Relaxed structures from a DFT study of the reaction N-Ta(NMe2)4* + NH3 → N-Ta(NH2)(NMe2)3* + HNMe2 (co-reactant's ligand exchange; following N-H* + Ta(NMe2)5 → N-Ta(NMe2)4* + HNMe2; the grafted Ta is bonded to one NH of the surface) on β-Si3N4(0001) with 6.0 NH2 and 6.0 NH per nm²

They can include metastable forms and reference structures, such as a clean host or a free molecule. Learned potentials proposed many of the starting structures, and made any amorphous part.

A slab (C8H68N73Si45Ta), relaxed in r2SCAN+rVV10 with the first 60 atoms held:
195
Lattice="13.1581 0 0 -6.5791 11.3953 0 0 0 25" pbc="T T F"
H 10.907 0.976 6
H 6.859 1.361 6
H 1.971 1.461 6
H 4.328 4.775 6
H 0.28 5.159 6
H 8.55 5.26 6
H -2.251 8.573 6
H 6.859 8.958 6
H 1.971 9.058 6
H 4.546 1.866 6.36
H -0.657 2.727 6.36
H 9.269 3.005 6.359
H -2.033 5.664 6.36
H 5.922 6.525 6.36
H 2.689 6.803 6.359
H 4.546 9.463 6.36
H -0.657 10.323 6.36
H -3.89 10.602 6.359
N 8.772 0 7.197
Si 10.487 0.212 7.197
Si 7.731 1.379 7.197
Si 1.52 2.207 7.197
N -0.203 2.392 7.197
N 4.609 2.426 7.197
N 8.752 2.779 7.197
N 2.193 3.798 7.197
Si 3.908 4.011 7.197
Si 1.152 5.177 7.197
Si 8.099 6.006 7.197
N -1.97 6.225 7.197
N 6.376 6.191 7.197
N 2.173 6.577 7.197
N -4.386 7.597 7.197
Si -2.672 7.809 7.197
Si 7.731 8.975 7.197
Si 1.52 9.804 7.197
N -0.203 9.989 7.197
N 4.609 10.023 7.197
N -4.406 10.375 7.197
N 4.386 0 8.649
N 10.985 1.02 8.649
N 1.97 1.372 8.649
N 6.783 1.406 8.649
Si 5.059 1.591 8.649
Si -1.152 2.42 8.649
Si 9.251 3.586 8.649
N -2.193 3.799 8.649
N 4.406 4.818 8.649
N 0.203 5.205 8.649
N 8.549 5.171 8.649
Si -1.52 5.389 8.649
Si 5.427 6.218 8.649
Si 2.672 7.384 8.649
N 4.386 7.597 8.649
N -2.173 8.617 8.649
N 1.97 8.969 8.649
N 6.782 9.003 8.649
Si 5.059 9.188 8.649
Si -1.152 10.017 8.649
Si -3.908 11.183 8.649
Si 10.491 0.199 10.1
Si 7.739 1.389 10.1
Si 1.505 2.209 10.101
N -0.219 2.39 10.094
N 4.617 2.415 10.092
N 8.762 2.79 10.092
N 2.193 3.8 10.128
Si 3.913 3.999 10.1
Si 1.16 5.191 10.1
Si 8.084 6.006 10.102
N -1.964 6.211 10.092
N 6.358 6.191 10.097
N 2.18 6.597 10.101
N 8.771 7.597 10.129
Si -2.666 7.796 10.099
Si 7.738 8.987 10.1
Si 1.507 9.8 10.115
N -0.218 9.984 10.094
N 4.613 10.005 10.098
N -4.4 10.389 10.093
N 2.192 11.392 10.131
Si -1.504 5.381 11.55
Si -1.168 10.006 11.55
Si -3.91 11.203 11.55
N 4.386 0.002 11.637
N 10.989 0.997 11.552
N 1.951 1.377 11.554
N 6.796 1.425 11.552
Si 5.077 1.587 11.551
Si -1.163 2.403 11.556
Si 9.25 3.602 11.552
N -2.19 3.795 11.641
N 4.407 4.8 11.555
N 0.216 5.221 11.551
N 8.53 5.173 11.555
Si 5.415 6.203 11.559
Si 2.662 7.403 11.569
N -2.169 8.598 11.551
N 1.941 8.975 11.592
N 6.793 9.018 11.555
Si 5.073 9.181 11.559
N 4.383 7.594 11.662
N -0.161 2.41 12.939
N 4.561 2.447 12.932
N 8.763 2.727 12.932
N -2.021 6.245 12.927
N 6.422 6.212 12.941
N -0.174 10.039 12.935
N 4.553 10.049 12.94
N -4.394 10.323 12.93
Si 10.469 0.232 13.018
Si 7.726 1.374 13.014
Si 1.533 2.205 13.02
Si 3.893 4.014 13.012
Si 1.136 5.154 13.016
Si 8.118 6.003 13.02
N 2.171 6.525 12.958
Si -2.684 7.816 13.009
Si 7.733 8.965 13.009
Si 1.514 9.824 13.061
N 8.766 0.004 13.178
N 2.189 3.796 13.175
N 8.769 7.595 13.175
H 4.154 1.814 13.621
H 9.516 2.676 13.618
H -0.507 3.074 13.632
H -2.423 5.613 13.617
H 2.944 6.432 13.618
H 6.084 6.887 13.625
H -3.641 10.281 13.615
H -0.526 10.724 13.601
H 4.224 9.424 13.669
H 1.614 7.975 14.349
N 10.883 1.126 14.428
N 6.734 1.323 14.421
N 2.101 1.378 14.429
N 4.327 4.913 14.421
N 0.124 5.082 14.411
N 8.688 5.18 14.427
N -2.234 8.704 14.419
N 6.745 8.921 14.425
H -0.519 5.853 14.532
H 1.783 0.43 14.57
H 11.86 1.306 14.606
H 6.077 2.078 14.559
H 8.389 4.228 14.581
H 5.306 5.107 14.574
H -1.244 8.861 14.55
N 1.847 8.959 14.55
H 6.123 9.701 14.584
H 10.421 0.729 15.239
H 7.253 1.124 15.266
H 2.033 1.919 15.28
H 3.868 4.613 15.27
H 0.647 4.93 15.263
H 8.677 5.721 15.279
H -2.656 8.358 15.27
H 7.258 8.692 15.265
H 4.334 7.614 15.369
H -0.836 10.66 15.646
C 4.549 7.558 16.435
Ta 1.895 9.126 16.528
H 5.54 8.002 16.605
H 4.628 6.493 16.708
C -0.883 10.647 16.73
H -0.889 6.367 16.765
H 9.296 1.615 16.869
H 11.327 0.545 17.035
H -1.806 10.124 17.029
H 4.888 10.179 16.957
N 2.898 10.9 17.025
H 5.584 0.297 17.064
H 1.043 5.25 17.14
N 0.949 7.361 17.102
H -1.024 8.106 17.067
H 2.614 6.063 17.193
N 3.544 8.229 17.221
H 7.792 0.755 17.252
C -0.477 7.209 17.343
N 0.285 10.037 17.315
C 8.865 0.766 17.421
C 4.31 10.995 17.383
C 1.583 6.127 17.528
H -0.687 6.987 18.402
H 9.035 0.977 18.49
H 4.447 10.986 18.476
H 1.565 6.016 18.625
C 3.838 8.133 18.629
C 0.21 10.067 18.758
H 4.824 8.561 18.861
H 3.85 7.086 18.967
H -0.656 9.5 19.128
H 0.118 11.097 19.133
H 3.096 8.668 19.226
H 1.106 9.633 19.211

A slab (C8H68N73Si45Ta), relaxed in r2SCAN+rVV10 with the first 60 atoms held:
195
Lattice="13.1581 0 0 -6.5791 11.3953 0 0 0 25" pbc="T T F"
H 10.907 0.976 6
H 6.859 1.361 6
H 1.971 1.461 6
H 4.328 4.775 6
H 0.28 5.159 6
H 8.55 5.26 6
H -2.251 8.573 6
H 6.859 8.958 6
H 1.971 9.058 6
H 4.546 1.866 6.36
H -0.657 2.727 6.36
H 9.269 3.005 6.359
H -2.033 5.664 6.36
H 5.922 6.525 6.36
H 2.689 6.803 6.359
H 4.546 9.463 6.36
H -0.657 10.323 6.36
H -3.89 10.602 6.359
N 8.772 0 7.197
Si 10.487 0.212 7.197
Si 7.731 1.379 7.197
Si 1.52 2.207 7.197
N -0.203 2.392 7.197
N 4.609 2.426 7.197
N 8.752 2.779 7.197
N 2.193 3.798 7.197
Si 3.908 4.011 7.197
Si 1.152 5.177 7.197
Si 8.099 6.006 7.197
N -1.97 6.225 7.197
N 6.376 6.191 7.197
N 2.173 6.577 7.197
N -4.386 7.597 7.197
Si -2.672 7.809 7.197
Si 7.731 8.975 7.197
Si 1.52 9.804 7.197
N -0.203 9.989 7.197
N 4.609 10.023 7.197
N -4.406 10.375 7.197
N 4.386 0 8.649
N 10.985 1.02 8.649
N 1.97 1.372 8.649
N 6.783 1.406 8.649
Si 5.059 1.591 8.649
Si -1.152 2.42 8.649
Si 9.251 3.586 8.649
N -2.193 3.799 8.649
N 4.406 4.818 8.649
N 0.203 5.205 8.649
N 8.549 5.171 8.649
Si -1.52 5.389 8.649
Si 5.427 6.218 8.649
Si 2.672 7.384 8.649
N 4.386 7.597 8.649
N -2.173 8.617 8.649
N 1.97 8.969 8.649
N 6.782 9.003 8.649
Si 5.059 9.188 8.649
Si -1.152 10.017 8.649
Si -3.908 11.183 8.649
Si 10.491 0.199 10.099
Si 7.739 1.389 10.1
Si 1.505 2.209 10.101
N -0.219 2.39 10.094
N 4.616 2.414 10.092
N 8.761 2.79 10.092
N 2.192 3.8 10.128
Si 3.913 3.998 10.099
Si 1.16 5.191 10.101
Si 8.084 6.006 10.102
N -1.963 6.211 10.092
N 6.358 6.191 10.097
N 2.18 6.597 10.101
N -4.387 7.597 10.13
Si -2.666 7.796 10.099
Si 7.738 8.987 10.1
Si 1.507 9.8 10.116
N -0.218 9.983 10.095
N 4.612 10.005 10.097
N -4.399 10.389 10.092
N 2.192 11.391 10.131
Si -3.909 11.202 11.549
N 4.387 0.001 11.638
N 10.989 0.998 11.55
N 1.952 1.377 11.554
N 6.796 1.424 11.552
Si 5.077 1.586 11.551
Si -1.164 2.403 11.556
Si 9.25 3.602 11.552
N -2.19 3.796 11.641
N 4.408 4.799 11.555
N 0.216 5.221 11.551
N 8.529 5.173 11.555
Si -1.504 5.382 11.551
Si 5.413 6.203 11.558
Si 2.661 7.403 11.568
N -2.168 8.597 11.553
N 1.941 8.975 11.592
N 6.793 9.019 11.554
Si 5.072 9.182 11.558
Si -1.166 10.004 11.552
N 4.383 7.595 11.661
N -0.161 2.411 12.938
N 4.56 2.445 12.933
N 8.764 2.727 12.931
N -2.024 6.245 12.929
N 6.419 6.215 12.941
N -0.172 10.036 12.94
N 4.554 10.051 12.94
N -4.392 10.322 12.929
Si 10.469 0.233 13.015
Si 7.726 1.374 13.014
Si 1.532 2.204 13.02
Si 3.893 4.013 13.012
Si 1.137 5.153 13.016
Si 8.115 6.003 13.02
N 2.173 6.523 12.957
Si -2.687 7.816 13.01
Si 7.732 8.966 13.008
Si 1.519 9.823 13.064
N 8.766 0.005 13.179
N 2.189 3.795 13.175
N 8.767 7.595 13.176
H 4.153 1.813 13.622
H 9.519 2.674 13.616
H -0.506 3.076 13.63
H -2.429 5.613 13.618
H 2.948 6.426 13.614
H 6.083 6.892 13.624
H -3.639 10.278 13.614
H -0.524 10.725 13.602
H 4.222 9.426 13.668
H 1.643 7.969 14.342
N 10.88 1.132 14.423
N 6.735 1.33 14.422
N 2.097 1.375 14.43
N 4.328 4.911 14.419
N 0.123 5.082 14.41
N 8.677 5.177 14.428
N -2.242 8.708 14.419
N 6.745 8.928 14.424
H -0.524 5.851 14.522
N 1.869 8.954 14.547
H 1.783 0.424 14.562
H 11.857 1.312 14.605
H 6.076 2.086 14.551
H 8.381 4.222 14.569
H 5.306 5.107 14.574
H -1.254 8.876 14.551
H 6.121 9.708 14.575
H 10.414 0.739 15.233
H 7.258 1.148 15.269
H 2.015 1.91 15.284
H 3.863 4.621 15.268
H 0.646 4.944 15.264
H 8.635 5.712 15.284
H -2.664 8.365 15.271
H 7.263 8.713 15.265
H 4.352 7.496 15.384
H -0.735 10.663 15.651
C 4.591 7.494 16.447
Ta 1.951 9.098 16.527
H 5.593 7.926 16.569
H -0.768 6.264 16.746
C -0.814 10.617 16.733
H 4.659 6.443 16.774
H 9.285 1.597 16.9
H -0.95 8.012 16.946
H 4.931 10.205 16.882
H 11.338 0.568 16.996
H -1.75 10.095 16.989
N 2.93 10.885 17.023
H 5.655 0.258 17.093
H 1.205 5.204 17.128
N 1.037 7.313 17.093
N 3.621 8.233 17.215
H 7.807 0.704 17.305
H 2.729 6.075 17.335
C -0.395 7.144 17.29
N 0.328 9.969 17.328
C 4.35 11.004 17.34
C 8.883 0.733 17.451
C 1.67 6.099 17.57
H -0.639 6.976 18.352
H 4.521 10.978 18.428
H 9.074 0.934 18.518
C 3.932 8.204 18.623
H 1.552 5.978 18.661
H 4.961 8.543 18.809
C 0.22 9.954 18.769
H 3.841 7.19 19.039
H -0.709 9.461 19.093
H 3.265 8.861 19.186
H 1.053 9.41 19.223
H 0.217 10.973 19.185

A slab (C8H68N73Si45Ta), relaxed in r2SCAN+rVV10 with the first 60 atoms held:
195
Lattice="13.1581 0 0 -6.5791 11.3953 0 0 0 25" pbc="T T F"
H 10.907 0.976 6
H 6.859 1.361 6
H 1.971 1.461 6
H 4.328 4.775 6
H 0.28 5.159 6
H 8.55 5.26 6
H -2.251 8.573 6
H 6.859 8.958 6
H 1.971 9.058 6
H 4.546 1.866 6.36
H -0.657 2.727 6.36
H 9.269 3.005 6.359
H -2.033 5.664 6.36
H 5.922 6.525 6.36
H 2.689 6.803 6.359
H 4.546 9.463 6.36
H -0.657 10.323 6.36
H -3.89 10.602 6.359
N 8.772 0 7.197
Si 10.487 0.212 7.197
Si 7.731 1.379 7.197
Si 1.52 2.207 7.197
N -0.203 2.392 7.197
N 4.609 2.426 7.197
N 8.752 2.779 7.197
N 2.193 3.798 7.197
Si 3.908 4.011 7.197
Si 1.152 5.177 7.197
Si 8.099 6.006 7.197
N -1.97 6.225 7.197
N 6.376 6.191 7.197
N 2.173 6.577 7.197
N -4.386 7.597 7.197
Si -2.672 7.809 7.197
Si 7.731 8.975 7.197
Si 1.52 9.804 7.197
N -0.203 9.989 7.197
N 4.609 10.023 7.197
N -4.406 10.375 7.197
N 4.386 0 8.649
N 10.985 1.02 8.649
N 1.97 1.372 8.649
N 6.783 1.406 8.649
Si 5.059 1.591 8.649
Si -1.152 2.42 8.649
Si 9.251 3.586 8.649
N -2.193 3.799 8.649
N 4.406 4.818 8.649
N 0.203 5.205 8.649
N 8.549 5.171 8.649
Si -1.52 5.389 8.649
Si 5.427 6.218 8.649
Si 2.672 7.384 8.649
N 4.386 7.597 8.649
N -2.173 8.617 8.649
N 1.97 8.969 8.649
N 6.782 9.003 8.649
Si 5.059 9.188 8.649
Si -1.152 10.017 8.649
Si -3.908 11.183 8.649
Si 10.491 0.199 10.1
Si 7.74 1.389 10.1
Si 1.505 2.209 10.101
N -0.219 2.39 10.094
N 4.616 2.414 10.092
N 8.762 2.79 10.092
N 2.192 3.8 10.128
Si 3.913 3.998 10.099
Si 1.16 5.191 10.1
Si 8.084 6.006 10.102
N -1.963 6.211 10.092
N 6.358 6.191 10.097
N 2.18 6.597 10.101
N 8.771 7.597 10.129
Si -2.666 7.796 10.099
Si 7.738 8.987 10.1
Si 1.507 9.8 10.115
N -0.218 9.984 10.095
N 4.612 10.005 10.097
N -4.4 10.389 10.093
N 2.192 11.391 10.132
Si -3.91 11.203 11.55
N 4.386 0.002 11.637
N 10.988 0.997 11.552
N 1.951 1.378 11.554
N 6.796 1.424 11.551
Si 5.077 1.587 11.551
Si -1.163 2.402 11.557
Si 9.25 3.602 11.552
N -2.19 3.795 11.642
N 4.407 4.8 11.555
N 0.216 5.221 11.551
N 8.53 5.173 11.554
Si -1.504 5.382 11.55
Si 5.414 6.203 11.559
Si 2.661 7.403 11.569
N -2.168 8.598 11.551
N 1.941 8.975 11.593
N 6.793 9.018 11.554
Si 5.072 9.181 11.559
Si -1.167 10.005 11.551
N 4.383 7.594 11.662
N -0.161 2.409 12.94
N 4.561 2.446 12.932
N 8.763 2.727 12.932
N -2.022 6.246 12.928
N 6.421 6.212 12.942
N -0.174 10.037 12.937
N 4.554 10.05 12.94
N -4.394 10.323 12.929
Si 10.469 0.232 13.017
Si 7.725 1.374 13.013
Si 1.533 2.204 13.02
Si 3.893 4.014 13.012
Si 1.136 5.154 13.016
Si 8.118 6.003 13.019
N 2.172 6.524 12.957
Si -2.685 7.817 13.009
Si 7.733 8.965 13.008
Si 1.516 9.823 13.063
N 8.766 0.004 13.179
N 2.189 3.795 13.175
N 8.768 7.595 13.174
H 4.153 1.814 13.62
H 9.517 2.675 13.617
H -0.507 3.073 13.632
H -2.426 5.613 13.617
H 2.946 6.429 13.616
H 6.084 6.888 13.626
H -3.642 10.282 13.616
H -0.526 10.724 13.602
H 4.224 9.424 13.669
H 1.63 7.971 14.346
N 10.879 1.129 14.427
N 6.733 1.327 14.422
N 2.103 1.378 14.428
N 4.326 4.912 14.421
N 0.123 5.082 14.41
N 8.688 5.18 14.425
N -2.241 8.707 14.419
N 6.746 8.921 14.425
H -0.522 5.852 14.526
N 1.856 8.957 14.55
H 1.783 0.431 14.572
H 11.856 1.308 14.61
H 6.076 2.082 14.552
H 8.389 4.227 14.578
H 5.305 5.106 14.578
H -1.253 8.869 14.554
H 6.124 9.701 14.584
H 10.411 0.738 15.236
H 7.255 1.14 15.268
H 2.044 1.919 15.279
H 3.863 4.615 15.269
H 0.646 4.937 15.264
H 8.673 5.72 15.278
H -2.665 8.359 15.268
H 7.266 8.699 15.264
H 4.324 7.554 15.384
H -0.788 10.68 15.651
C 4.557 7.533 16.448
Ta 1.911 9.111 16.529
H 5.556 7.97 16.585
C -0.861 10.631 16.733
H -0.82 6.288 16.752
H 4.63 6.477 16.755
H 9.24 1.609 16.88
H 4.89 10.222 16.919
H 11.292 0.584 17.03
H -0.992 8.034 16.986
H -1.796 10.108 16.993
N 2.886 10.899 17.032
H 5.607 0.272 17.097
H 1.147 5.218 17.133
N 0.993 7.328 17.092
N 3.576 8.248 17.225
H 7.761 0.721 17.292
H 2.685 6.079 17.28
C -0.436 7.157 17.306
N 0.284 9.985 17.321
C 8.837 0.752 17.441
C 4.302 11.019 17.369
C 1.635 6.112 17.554
H -0.666 6.971 18.368
H 9.025 0.967 18.506
H 4.457 10.994 18.458
H 1.556 5.997 18.648
C 3.887 8.2 18.633
H 4.905 8.565 18.827
C 0.188 9.976 18.763
H 3.827 7.174 19.027
H -0.731 9.475 19.099
H 3.199 8.823 19.209
H 1.031 9.444 19.213
H 0.178 10.996 19.174

A slab (C8H68N73Si45Ta), relaxed in r2SCAN+rVV10 with the first 60 atoms held:
195
Lattice="13.1581 0 0 -6.5791 11.3953 0 0 0 25" pbc="T T F"
H 10.907 0.976 6
H 6.859 1.361 6
H 1.971 1.461 6
H 4.328 4.775 6
H 0.28 5.159 6
H 8.55 5.26 6
H -2.251 8.573 6
H 6.859 8.958 6
H 1.971 9.058 6
H 4.546 1.866 6.36
H -0.657 2.727 6.36
H 9.268 3.005 6.359
H -2.033 5.664 6.36
H 5.922 6.525 6.36
H 2.69 6.803 6.359
H 4.546 9.463 6.36
H -0.657 10.323 6.36
H -3.89 10.602 6.359
N 8.772 0 7.197
Si 10.487 0.212 7.197
Si 7.731 1.378 7.197
Si 1.52 2.207 7.197
N -0.203 2.392 7.197
N 4.609 2.426 7.197
N 8.752 2.779 7.197
N 2.193 3.798 7.197
Si 3.908 4.011 7.197
Si 1.152 5.177 7.197
Si 8.099 6.006 7.197
N -1.97 6.225 7.197
N 6.376 6.19 7.197
N 2.173 6.577 7.197
N -4.386 7.597 7.197
Si -2.672 7.809 7.197
Si 7.731 8.975 7.197
Si 1.52 9.804 7.197
N -0.203 9.989 7.197
N 4.609 10.023 7.197
N -4.406 10.375 7.197
N 4.386 0 8.649
N 10.985 1.02 8.649
N 1.97 1.372 8.649
N 6.782 1.406 8.649
Si 5.059 1.591 8.649
Si -1.152 2.42 8.649
Si 9.251 3.586 8.649
N -2.193 3.798 8.649
N 4.406 4.818 8.649
N 0.203 5.205 8.649
N 8.549 5.171 8.649
Si -1.52 5.39 8.649
Si 5.427 6.218 8.649
Si 2.672 7.384 8.649
N 4.386 7.597 8.649
N -2.173 8.617 8.649
N 1.97 8.969 8.649
N 6.782 9.003 8.649
Si 5.059 9.188 8.649
Si -1.152 10.017 8.649
Si -3.908 11.183 8.649
N 8.776 0.001 10.132
Si 10.496 0.204 10.116
Si 7.74 1.389 10.1
Si 1.503 2.207 10.101
N -0.224 2.388 10.101
N 4.618 2.414 10.095
N 8.766 2.79 10.098
N 2.192 3.797 10.128
Si 3.913 3.997 10.101
Si 1.16 5.188 10.1
Si 8.085 6.006 10.1
N -1.962 6.209 10.097
N 6.361 6.189 10.093
N 2.18 6.589 10.093
N -4.386 7.596 10.131
Si -2.664 7.796 10.102
Si 7.739 8.987 10.1
Si 1.506 9.807 10.1
N -0.218 9.991 10.092
N 4.62 10.013 10.095
N -4.397 10.388 10.092
Si 5.411 6.207 11.55
N 4.387 0.004 11.641
N 10.994 0.992 11.593
N 1.949 1.375 11.552
N 6.8 1.421 11.552
Si 5.08 1.589 11.556
Si -1.163 2.402 11.569
Si 9.249 3.601 11.559
N 4.41 4.8 11.554
N 0.219 5.216 11.555
N 8.53 5.172 11.554
Si -1.5 5.385 11.559
Si 2.666 7.403 11.551
N 4.384 7.597 11.638
N -2.165 8.598 11.555
N 1.947 8.972 11.552
N 6.797 9.017 11.553
Si 5.077 9.181 11.552
Si -1.165 10.008 11.552
Si -3.909 11.2 11.551
N -2.19 3.797 11.661
N 4.573 2.454 12.939
N 8.755 2.718 12.94
N 6.414 6.228 12.929
N -2.013 6.251 12.941
N 2.18 6.525 12.933
N -0.164 10.025 12.932
N 4.553 10.026 12.939
N -4.397 10.319 12.929
Si 7.722 1.353 13.017
Si 1.547 2.206 13.017
N -0.157 2.418 12.958
Si 3.904 4.024 13.02
Si 1.156 5.163 13.013
Si 8.105 6.012 13.008
Si -2.678 7.825 13.02
Si 7.732 8.959 13.01
Si 1.526 9.803 13.014
Si 10.472 0.201 13.064
N 2.197 3.797 13.176
N -4.382 7.593 13.176
N 2.192 11.388 13.18
H 4.171 1.822 13.631
H -0.462 3.135 13.617
H -2.43 5.62 13.624
H 2.931 6.488 13.621
H 6.075 6.901 13.615
H 4.135 9.378 13.603
H -3.647 10.285 13.619
H -0.497 10.703 13.617
H 9.46 2.749 13.671
H 12.016 1.224 14.352
N 6.74 1.262 14.426
N 2.118 1.364 14.41
N 4.336 4.929 14.429
N 0.161 5.091 14.42
N 8.634 5.179 14.425
N -2.244 8.726 14.428
N 6.738 8.9 14.419
N 2.062 8.968 14.423
H 1.775 0.42 14.527
N 11.048 0.931 14.552
H 6.097 2.018 14.609
H 8.265 4.252 14.587
H 5.317 5.129 14.568
H -0.497 5.841 14.576
H 1.737 8.021 14.557
H -1.269 8.946 14.569
H 6.102 9.674 14.552
H 7.314 1.054 15.235
H 1.989 1.889 15.264
H 3.905 4.597 15.281
H 0.645 4.834 15.269
H 8.571 5.742 15.263
H -2.687 8.423 15.284
H 7.249 8.707 15.27
H 1.967 9.515 15.269
H -2.122 3.79 15.382
H 4.305 9.196 15.65
C -2.227 4.002 16.445
Ta 10.876 0.917 16.531
H 10.056 4.655 16.575
C 4.377 9.154 16.732
H -5.056 11.367 16.749
H -1.348 4.588 16.759
H 8.425 2.942 16.92
H 0.548 11.014 16.89
N 8.838 0.868 17.03
H 6.989 1.911 17.017
H 5.299 8.612 16.996
H 6.68 10.341 16.988
N -0.283 1.017 17.105
H 1.456 2.224 17.123
H 3.537 8.535 17.09
N 10.786 2.795 17.22
H -0.063 3.104 17.331
H 2.06 10.179 17.294
N 4.352 10.468 17.325
C -5.997 11.26 17.309
C 8.024 2.033 17.363
C 1.496 11.094 17.445
C 0.451 2.178 17.57
H -5.714 11.152 18.369
H 7.959 2.176 18.453
H 1.222 11.151 18.512
C 10.661 3.089 18.627
H 0.619 2.144 18.66
H 9.84 3.795 18.814
C 4.403 10.384 18.767
H -1.579 3.541 19.031
H 5.312 9.864 19.103
H 10.452 2.183 19.2
H 3.539 9.835 19.17
H 4.408 11.378 19.222

A slab (C8H68N73Si45Ta), relaxed in r2SCAN+rVV10 with the first 60 atoms held:
195
Lattice="13.1581 0 0 -6.5791 11.3953 0 0 0 27.5" pbc="T T F"
H 10.907 0.976 6
H 6.859 1.361 6
H 1.971 1.461 6
H 4.328 4.775 6
H 0.28 5.159 6
H 8.55 5.26 6
H -2.251 8.573 6
H 6.859 8.958 6
H 1.971 9.058 6
H 4.546 1.866 6.36
H -0.657 2.727 6.36
H 9.268 3.005 6.359
H -2.033 5.664 6.36
H 5.922 6.525 6.36
H 2.69 6.803 6.359
H 4.546 9.463 6.36
H -0.657 10.323 6.36
H -3.89 10.602 6.359
N 8.772 0 7.197
Si 10.487 0.212 7.197
Si 7.731 1.378 7.197
Si 1.52 2.207 7.197
N -0.203 2.392 7.197
N 4.609 2.426 7.197
N 8.752 2.779 7.197
N 2.193 3.798 7.197
Si 3.908 4.011 7.197
Si 1.152 5.177 7.197
Si 8.099 6.006 7.197
N -1.97 6.225 7.197
N 6.376 6.19 7.197
N 2.173 6.577 7.197
N -4.386 7.597 7.197
Si -2.672 7.809 7.197
Si 7.731 8.975 7.197
Si 1.52 9.804 7.197
N -0.203 9.989 7.197
N 4.609 10.023 7.197
N -4.406 10.375 7.197
N 4.386 0 8.649
N 10.985 1.02 8.649
N 1.97 1.372 8.649
N 6.782 1.406 8.649
Si 5.059 1.591 8.649
Si -1.152 2.42 8.649
Si 9.251 3.586 8.649
N -2.193 3.798 8.649
N 4.406 4.818 8.649
N 0.203 5.205 8.649
N 8.549 5.171 8.649
Si -1.52 5.39 8.649
Si 5.427 6.218 8.649
Si 2.672 7.384 8.649
N 4.386 7.597 8.649
N -2.173 8.617 8.649
N 1.97 8.969 8.649
N 6.782 9.003 8.649
Si 5.059 9.188 8.649
Si -1.152 10.017 8.649
Si -3.908 11.183 8.649
N 8.776 0.001 10.132
Si 10.497 0.204 10.116
Si 7.74 1.389 10.1
Si 1.503 2.207 10.101
N -0.224 2.388 10.101
N 4.618 2.414 10.095
N 8.766 2.79 10.098
N 2.192 3.797 10.128
Si 3.913 3.997 10.101
Si 1.16 5.188 10.1
Si 8.085 6.006 10.1
N -1.962 6.209 10.097
N 6.361 6.189 10.093
N 2.18 6.589 10.093
N -4.386 7.596 10.13
Si -2.664 7.796 10.102
Si 7.739 8.987 10.1
Si 1.506 9.807 10.1
N -0.218 9.991 10.092
N 4.621 10.013 10.095
N -4.398 10.388 10.092
Si 5.411 6.207 11.55
N 4.387 0.004 11.642
N 10.994 0.992 11.593
N 1.949 1.375 11.552
N 6.8 1.421 11.552
Si 5.08 1.589 11.556
Si -1.163 2.402 11.569
Si 9.249 3.601 11.559
N 4.41 4.8 11.554
N 0.219 5.216 11.555
N 8.53 5.172 11.554
Si -1.5 5.385 11.559
Si 2.666 7.403 11.551
N 4.384 7.597 11.638
N -2.165 8.598 11.555
N 1.947 8.972 11.552
N 6.797 9.017 11.553
Si 5.077 9.181 11.552
Si -1.165 10.008 11.552
Si -3.909 11.2 11.551
N -2.19 3.797 11.661
N 4.573 2.454 12.939
N 8.755 2.718 12.94
N 6.414 6.227 12.929
N -2.013 6.251 12.941
N 2.18 6.526 12.933
N -0.164 10.025 12.932
N 4.553 10.027 12.939
N -4.397 10.319 12.929
Si 7.722 1.354 13.017
Si 1.547 2.206 13.017
N -0.157 2.418 12.958
Si 3.903 4.024 13.02
Si 1.156 5.163 13.012
Si 8.106 6.012 13.008
Si -2.678 7.825 13.02
Si 7.732 8.959 13.01
Si 1.526 9.803 13.014
Si 10.472 0.201 13.064
N 2.197 3.797 13.175
N -4.382 7.593 13.176
N 2.192 11.388 13.18
H 4.171 1.822 13.631
H -0.462 3.136 13.616
H -2.429 5.62 13.624
H 2.931 6.489 13.621
H 6.075 6.9 13.615
H 4.135 9.378 13.603
H -3.647 10.285 13.618
H -0.496 10.704 13.617
H 9.46 2.749 13.671
H 12.017 1.226 14.348
N 6.74 1.262 14.426
N 2.117 1.364 14.409
N 4.336 4.928 14.429
N 0.161 5.091 14.42
N 8.634 5.179 14.426
N -2.244 8.725 14.428
N 6.738 8.9 14.419
N 2.062 8.968 14.423
H 1.775 0.419 14.525
N 11.05 0.932 14.551
H 6.096 2.018 14.608
H 8.265 4.252 14.587
H 5.317 5.128 14.568
H -0.496 5.842 14.576
H 1.736 8.022 14.557
H -1.269 8.946 14.569
H 6.103 9.674 14.554
H 7.314 1.055 15.235
H 1.985 1.888 15.264
H 3.904 4.597 15.281
H 0.646 4.834 15.269
H 8.571 5.742 15.263
H -2.687 8.424 15.284
H 7.249 8.706 15.27
H 1.966 9.516 15.269
H -2.123 3.794 15.382
H 4.302 9.194 15.653
C -2.225 4.005 16.446
Ta 10.88 0.919 16.529
H 10.056 4.654 16.58
C 4.376 9.155 16.736
H -5.052 11.361 16.748
H -1.347 4.594 16.757
H 8.436 2.95 16.918
H 0.548 11.026 16.89
N 8.843 0.874 17.028
H 6.997 1.923 17.014
H 5.299 8.613 16.999
H 6.682 10.338 16.985
N -0.277 1.016 17.1
H 1.467 2.214 17.122
H 3.537 8.538 17.097
N 10.796 2.797 17.22
H -0.05 3.103 17.316
H 2.059 10.185 17.289
N 4.353 10.47 17.325
C -5.994 11.257 17.306
C 8.032 2.041 17.361
C 1.497 11.103 17.443
C 0.459 2.176 17.563
H -5.713 11.149 18.367
H 7.968 2.185 18.451
H 1.226 11.159 18.51
C 10.676 3.088 18.628
H 0.62 2.148 18.654
H 9.855 3.794 18.819
C 4.405 10.391 18.767
H -1.563 3.541 19.029
H 5.311 9.867 19.105
H 10.469 2.181 19.201
H 3.538 9.848 19.172
H 4.416 11.386 19.219
